Orthorhombic Ni5In3Sn2 from first principles

The starting structure is a guess, made by putting other elements into another crystal's structure, and relaxing or resizing it with learned potentials.

Our DFT code relaxed the cell in r2SCAN, with our DFT code's soft PAW datasets, plane waves to 500 eV, Gaussian smearing of 0.1 eV. That geometry also served for the hybrid HSE06 (our DFT code). A copy was also relaxed with PBEsol (our DFT code).

Computing times, on virtual CPUs of a shared AMD EPYC server
Method | k-points | One run
r2SCAN (our DFT code) | 7×7×3 | 82 s on 2 CPUs
r2SCAN (VASP) | 7×7×3 | not given
PBEsol (our DFT code) | 7×7×3 | 92 s on 1 CPU
r2SCAN+rVV10 (our DFT code) | 7×7×3 | 65 s on 2 CPUs
HSE06 (our DFT code) | 7×7×3 | 51 s on 16 CPUs
HISS (our DFT code) | 7×7×3 | 77 s on 16 CPUs
One run is the wall time to compute the 20-atom cell from scratch, at fixed geometry with those k-points, plus any analysis of its bands, orbitals and charges, which differs between methods.

The properties listed below are for a state with no moment on Ni. HSE06 tends to make a metal's bands too wide and its moments too large, so a GGA is often nearer to measurement. The density of states is a broadened average over interpolated bands, and can be 20% or more from the value at the Fermi level itself.

The crystal is orthorhombic (Cmcm). Its primitive cell in fractional coordinates:
a, b, c = 6.693, 6.693, 11.96 Å; α, β, γ = 90°, 90°, 143.51°
Ni 0.6619 0.3381 0.25
Ni 0.3381 0.6619 0.75
Ni 0.8436 0.1564 0.137
Ni 0.1564 0.8436 0.863
Ni 0.1564 0.8436 0.637
Ni 0.8436 0.1564 0.363
Ni 0.522 0.478 0.6374
Ni 0.478 0.522 0.3626
Ni 0.478 0.522 0.1374
Ni 0.522 0.478 0.8626
In 0 0 0
In 0 0 0.5
In 0.6678 0.3322 0.0259
In 0.3322 0.6678 0.9741
In 0.3322 0.6678 0.5259
In 0.6678 0.3322 0.4741
Sn 0.2915 0.7085 0.25
Sn 0.7085 0.2915 0.75
Sn 0.0357 0.9643 0.25
Sn 0.9643 0.0357 0.75

At 0 K, PBEsol finds no imaginary vibration at the zone centre.

Method | Formation energy (eV/atom) | Volume per atom (Å³) | Bulk modulus (GPa) | Density of states within 0.4 eV of E_F (states/eV per atom)
r2SCAN | −0.200 | 15.93 | n/a | 0.41
HSE06 | n/a | n/a | n/a | 0.30
PBEsol | −0.249 | 15.70 | 132 | 0.43

It has no band gap in r2SCAN, and the states at the Fermi level are mainly Ni d. It has none in HSE06 or HISS either.